Relaxed structures: P21/c XeF4(10-2) on F-43m InP(110)

1 cell of XeF4(10-2) on 2 of InP(110), with [010] along [001]; the film is strained by +4.2% and +1.7% in the plane and −2.2% along its normal. The learned potential PET-MAD placed the film on the substrate, for up to three pairs of terminations. DFT then relaxed up to 6 Å on each side of the interface, with the rest of the substrate held and the rest of the film rigid, and the same atoms of each slab alone.

The interface (48 F, 22 In, 22 P and 12 Xe atoms), relaxed in r2SCAN+rVV10:
104
Lattice="0 5.886 0 -8.3241 0 0 0 0 56" pbc="T T F"
P -6.245 4.235 6.518
P -2.083 4.235 6.518
In -4.165 5.468 7.179
In -0.003 5.468 7.179
In -6.24 2.93 8.738
In -2.079 2.93 8.738
P -8.322 1.466 8.838
P -4.16 1.466 8.838
P -6.242 4.383 10.872
P -2.08 4.383 10.872
In -8.322 5.865 10.932
In -4.16 5.865 10.932
P -4.162 1.472 12.978
P 0 1.472 12.978
In -6.243 2.943 12.978
In -2.081 2.943 12.978
In -4.162 0 15.059
In 0 0 15.059
P -6.243 4.415 15.059
P -2.081 4.415 15.059
P -4.162 1.472 17.14
P 0 1.472 17.14
In -6.243 2.943 17.14
In -2.081 2.943 17.14
In -4.162 0 19.221
In 0 0 19.221
P -6.243 4.415 19.221
P -2.081 4.415 19.221
P -4.162 1.472 21.302
P 0 1.472 21.302
In -6.243 2.943 21.302
In -2.081 2.943 21.302
P -2.185 4.521 23.218
In -8.29 5.772 23.26
In -4.328 0.05 23.478
P -6.3 4.234 23.595
In -2.017 2.994 25.184
P -0.255 1.145 25.441
P -4.152 1.625 25.576
In -6.346 2.877 26.096
P -1.054 5.195 26.538
In -3.267 0.262 27.581
P -5.606 4.749 27.848
F -7.127 2.053 28.068
In -7.924 0.166 28.427
F -1.522 1.106 28.764
F -4.209 1.408 29.125
F -5.404 3.881 29.181
F -8.023 5.058 30.262
Xe -1.464 3.909 30.949
Xe -5.266 0.919 30.983
F -3.079 2.92 31.299
F -1.409 0.834 31.964
F -6.753 3.389 32.126
F -6.284 0.48 32.552
F -3.377 5.401 32.569
F -4.552 2.506 33.566
Xe -1.996 0.396 33.969
F -0.296 1.456 34.016
Xe -6.184 3.499 34.052
F -7.84 4.448 34.456
F -3.54 5.485 34.956
F -6.209 0.719 35.398
F -2.064 3.38 35.402
F -1.424 0.405 35.876
F -5.575 3.633 35.874
F -3.89 1.458 36.791
F -8.071 2.543 36.81
Xe -5.583 0.554 37.26
Xe -1.422 3.501 37.261
F -3.093 4.464 37.707
F -7.279 5.532 37.717
F -1.424 0.719 38.647
F -5.602 3.38 38.651
F -4.962 0.405 39.125
F -0.79 3.633 39.123
F -7.429 1.458 40.04
F -3.285 2.543 40.059
Xe -0.798 0.554 40.509
Xe -4.961 3.501 40.51
F -6.631 4.464 40.956
F -2.494 5.532 40.966
F -4.962 0.719 41.896
F -0.816 3.38 41.901
F -0.176 0.405 42.374
F -4.328 3.633 42.372
F -2.658 1.525 43.326
F -6.838 2.544 43.295
Xe -4.327 0.556 43.763
Xe -0.167 3.526 43.764
F -1.815 4.511 44.23
F -5.979 5.46 44.228
F -0.062 0.71 45.133
F -4.239 3.386 45.134
F -3.707 0.391 45.647
F -7.861 3.688 45.644
F -6.116 1.603 46.51
F -1.972 2.469 46.492
Xe -7.769 0.624 47.009
Xe -3.61 3.462 47.006
F -5.247 4.465 47.481
F -1.087 5.516 47.486
F -7.136 0.567 48.863
F -2.964 3.495 48.855

The strained slab of P21/c XeF4(10-2) alone (48 F and 12 Xe atoms), relaxed in r2SCAN+rVV10:
60
Lattice="0 5.886 0 -8.3241 0 0 0 0 33.6" pbc="T T F"
F -3.386 2.188 6.843
F -7.547 5.248 6.845
F -5.296 0.216 8.207
F -1.13 1.336 8.2
Xe -2.774 2.284 8.684
Xe -6.939 5.151 8.688
F -4.428 3.236 9.177
F -0.272 4.203 9.177
F -6.861 2.086 10.094
F -2.693 5.359 10.095
F -2.131 2.4 10.543
F -6.301 5.036 10.548
F -4.562 1.285 11.444
F -0.404 0.261 11.462
Xe -6.205 2.234 11.943
Xe -2.047 5.191 11.945
F -7.85 3.181 12.445
F -3.699 4.24 12.417
F -2.024 2.121 13.316
F -6.17 5.346 13.311
F -5.536 2.374 13.787
F -1.384 5.032 13.789
F -3.851 0.199 14.704
F -8.031 1.284 14.723
Xe -1.383 2.242 15.174
Xe -5.544 5.181 15.173
F -3.053 3.205 15.62
F -7.24 4.273 15.63
F -5.562 2.121 16.565
F -1.384 5.346 16.56
F -0.75 2.374 17.036
F -4.922 5.032 17.038
F -7.389 0.199 17.954
F -3.246 1.284 17.973
Xe -4.921 2.242 18.423
Xe -0.758 5.181 18.422
F -6.591 3.205 18.869
F -2.454 4.273 18.879
F -0.776 2.121 19.814
F -4.922 5.346 19.809
F -4.288 2.374 20.285
F -0.136 5.032 20.288
F -2.619 0.266 21.239
F -6.799 1.285 21.208
Xe -0.128 2.267 21.678
Xe -4.287 5.183 21.676
F -1.775 3.252 22.143
F -5.939 4.201 22.141
F -4.2 2.127 23.048
F -0.022 5.337 23.046
F -7.822 2.429 23.558
F -3.667 5.018 23.56
F -6.077 0.344 24.423
F -1.932 1.21 24.405
Xe -3.57 2.203 24.919
Xe -7.729 5.251 24.922
F -5.207 3.207 25.395
F -1.048 4.257 25.4
F -2.924 2.236 26.769
F -7.096 5.194 26.776
